Relaxed structures: F-43m ScPtSb(100) on Fm-3m MgSe(100)

4 cells of ScPtSb(100) on 5 of MgSe(100), with [01-1] along [01-3]; the film is strained by −3.9% and −3.9% in the plane and +4.3% along its normal. The learned potential PET-MAD placed the film on the substrate, for up to three pairs of terminations. DFT then relaxed up to 6 Å on each side of the interface, with the rest of the substrate held and the rest of the film rigid, and the same atoms of each slab alone.

The interface (35 Mg, 28 Pt, 28 Sb, 28 Sc and 35 Se atoms), relaxed in r2SCAN+rVV10:
154
Lattice="3.8544 7.7089 0 -7.7089 3.8544 0 0 0 56" pbc="T T F"
Se -1.921 1.92 7.567
Se -5.775 5.774 7.567
Se -1.921 5.774 7.567
Se 1.933 5.774 7.567
Se -1.921 9.629 7.567
Mg -3.849 3.851 7.78
Mg 0.005 3.851 7.78
Mg -3.849 7.705 7.78
Mg 0.005 7.705 7.78
Mg -3.849 11.56 7.78
Mg -1.926 1.928 10.304
Mg -5.781 5.783 10.304
Mg -1.926 5.783 10.304
Mg 1.928 5.783 10.304
Mg -1.926 9.637 10.304
Se -3.856 3.852 10.411
Se -0.002 3.852 10.411
Se -3.856 7.706 10.411
Se -0.002 7.706 10.411
Se 3.853 7.706 10.411
Mg 0 0 13.098
Se -1.927 1.927 13.098
Mg -3.854 3.854 13.098
Mg 0 3.854 13.098
Se -5.782 5.782 13.098
Se -1.927 5.782 13.098
Se 1.927 5.782 13.098
Mg -3.854 7.709 13.098
Mg 0 7.709 13.098
Se -1.927 9.636 13.098
Se 0 0 15.824
Mg -1.927 1.927 15.824
Se -3.854 3.854 15.824
Se 0 3.854 15.824
Mg -5.782 5.782 15.824
Mg -1.927 5.782 15.824
Mg 1.927 5.782 15.824
Se -3.854 7.709 15.824
Se 0 7.709 15.824
Mg -1.927 9.636 15.824
Mg 0 0 18.549
Se -1.927 1.927 18.549
Mg -3.854 3.854 18.549
Mg 0 3.854 18.549
Se -5.782 5.782 18.549
Se -1.927 5.782 18.549
Se 1.927 5.782 18.549
Mg -3.854 7.709 18.549
Mg 0 7.709 18.549
Se -1.927 9.636 18.549
Se 0 0.001 21.274
Mg -1.933 1.896 21.291
Se -3.833 3.828 21.286
Se -0.017 3.827 21.265
Mg -5.755 5.8 21.283
Mg -1.927 5.783 21.314
Mg 1.901 5.766 21.283
Se -3.837 7.739 21.265
Se -0.021 7.738 21.286
Mg -1.92 9.67 21.291
Mg -0.082 3.828 23.943
Mg -3.773 7.742 23.943
Mg 0 0.003 23.99
Mg -3.788 3.943 23.999
Se -5.695 5.726 23.952
Se -1.927 5.785 24.012
Se 1.84 5.844 23.951
Mg -0.067 7.627 23.999
Se -1.821 1.849 24.102
Se -2.034 9.72 24.102
Pt -3.855 1.932 25.829
Pt 1.927 3.859 25.759
Sc -1.834 0.933 27.279
Sb 0.918 1.944 27.327
Sb -2.891 3.907 27.348
Sc -0.104 4.882 27.328
Sc -3.751 6.691 27.329
Sb -0.964 7.666 27.348
Sb -4.772 9.629 27.327
Sc -2.021 10.64 27.28
Pt -0.975 2.902 28.993
Pt -4.853 4.82 28.975
Pt 0.999 6.753 28.974
Pt -2.88 8.671 28.993
Sb -1.921 0.967 30.622
Sc 0.957 1.943 30.622
Sb -5.788 2.897 30.623
Sc -2.908 3.855 30.623
Sb -0.003 4.83 30.62
Sb -3.852 6.743 30.62
Sc -0.947 7.718 30.623
Sc -4.811 9.63 30.622
Pt 0 0.004 32.263
Pt -3.855 1.932 32.263
Pt 1.927 3.859 32.263
Pt -1.927 5.786 32.263
Sc -1.927 0.968 33.917
Sb 0.964 1.932 33.917
Sc -5.782 2.895 33.917
Sb -2.891 3.859 33.917
Sc 0 4.822 33.917
Sb 2.891 5.786 33.917
Sc -3.854 6.75 33.917
Sb -0.964 7.713 33.917
Pt -0.964 2.895 35.57
Pt -4.818 4.822 35.57
Pt 0.964 6.75 35.57
Pt -2.891 8.677 35.57
Sb -1.927 0.968 37.224
Sc 0.964 1.932 37.224
Sb -5.782 2.895 37.224
Sc -2.891 3.859 37.224
Sb 0 4.822 37.224
Sc 2.891 5.786 37.224
Sb -3.854 6.75 37.224
Sc -0.964 7.713 37.224
Pt 0 0.004 38.878
Pt -3.855 1.932 38.878
Pt 1.927 3.859 38.878
Pt -1.927 5.786 38.878
Sc -1.927 0.968 40.531
Sb 0.964 1.932 40.531
Sc -5.782 2.895 40.531
Sb -2.891 3.859 40.531
Sc 0 4.822 40.531
Sb 2.891 5.786 40.531
Sc -3.854 6.75 40.531
Sb -0.964 7.713 40.531
Pt -0.964 2.895 42.185
Pt -4.818 4.822 42.185
Pt 0.964 6.75 42.185
Pt -2.891 8.677 42.185
Sb -1.924 0.972 43.816
Sb -5.781 2.895 43.816
Sc -2.893 3.864 43.834
Sb 0.001 4.822 43.816
Sc -6.738 5.788 43.833
Sc 2.889 5.791 43.834
Sb -3.851 6.754 43.816
Sc -0.957 7.715 43.833
Pt 0 0.009 45.466
Pt -3.853 1.935 45.466
Pt 1.929 3.862 45.466
Pt -1.927 5.79 45.466
Sc -1.919 0.98 47.059
Sc -5.782 2.893 47.054
Sc 0 4.821 47.054
Sc -3.847 6.762 47.059
Sb -3.045 3.943 47.231
Sb -6.584 5.712 47.224
Sb 2.737 5.87 47.231
Sb -0.803 7.64 47.224
Pt -0.96 2.904 48.411
Pt -2.887 8.685 48.411

The strained slab of F-43m ScPtSb(100) alone (28 Pt, 28 Sb and 28 Sc atoms), relaxed in r2SCAN+rVV10:
84
Lattice="3.8544 7.7089 0 -7.7089 3.8544 0 0 0 35.84" pbc="T T F"
Pt -3.856 1.933 6.735
Pt 1.926 3.861 6.735
Sb 0.89 1.789 7.929
Sb -2.819 4.006 7.928
Sb 2.962 5.933 7.928
Sb -1.037 7.57 7.929
Sc -1.911 0.961 8.09
Sc -5.8 2.906 8.092
Sc -0.018 4.833 8.092
Sc -3.838 6.743 8.09
Pt -0.965 2.897 9.707
Pt -4.819 4.824 9.707
Pt 0.963 6.752 9.707
Pt -2.892 8.678 9.707
Sb -1.927 0.969 11.331
Sc 0.965 1.939 11.302
Sb -5.785 2.898 11.331
Sc -2.895 3.855 11.301
Sb -0.003 4.825 11.331
Sc 2.887 5.782 11.301
Sb -3.854 6.75 11.331
Sc -0.962 7.721 11.302
Pt -0.001 0.006 12.963
Pt -3.856 1.934 12.963
Pt 1.926 3.861 12.963
Pt -1.928 5.788 12.963
Sc -1.928 0.97 14.617
Sb 0.962 1.934 14.617
Sc -5.783 2.897 14.617
Sb -2.892 3.861 14.617
Sc -0.001 4.824 14.617
Sb 2.89 5.788 14.617
Sc -3.856 6.752 14.617
Sb -0.965 7.715 14.617
Pt -0.965 2.897 16.27
Pt -4.819 4.824 16.27
Pt 0.962 6.752 16.27
Pt -2.892 8.679 16.27
Sb -1.928 0.97 17.924
Sc 0.962 1.934 17.924
Sb -5.783 2.897 17.924
Sc -2.892 3.861 17.924
Sb -0.001 4.824 17.924
Sc 2.89 5.788 17.924
Sb -3.856 6.752 17.924
Sc -0.965 7.715 17.924
Pt -0.001 0.006 19.578
Pt -3.856 1.934 19.578
Pt 1.926 3.861 19.578
Pt -1.928 5.788 19.578
Sc -1.928 0.97 21.231
Sb 0.962 1.934 21.231
Sc -5.783 2.897 21.231
Sb -2.892 3.861 21.231
Sc -0.001 4.824 21.231
Sb 2.89 5.788 21.231
Sc -3.856 6.752 21.231
Sb -0.965 7.715 21.231
Pt -0.965 2.897 22.885
Pt -4.819 4.824 22.885
Pt 0.962 6.752 22.885
Pt -2.892 8.679 22.885
Sb -1.925 0.974 24.516
Sb -5.782 2.896 24.516
Sc -2.894 3.866 24.534
Sb 0 4.824 24.516
Sc -6.74 5.79 24.533
Sc 2.887 5.793 24.534
Sb -3.852 6.756 24.516
Sc -0.958 7.717 24.533
Pt -0.001 0.011 26.166
Pt -3.854 1.937 26.166
Pt 1.928 3.864 26.166
Pt -1.929 5.792 26.166
Sc -1.921 0.982 27.759
Sc -5.783 2.895 27.754
Sc -0.001 4.823 27.754
Sc -3.848 6.763 27.759
Sb -3.046 3.945 27.931
Sb -6.586 5.714 27.924
Sb 2.736 5.872 27.931
Sb -0.804 7.642 27.924
Pt -0.961 2.905 29.111
Pt -2.888 8.687 29.111
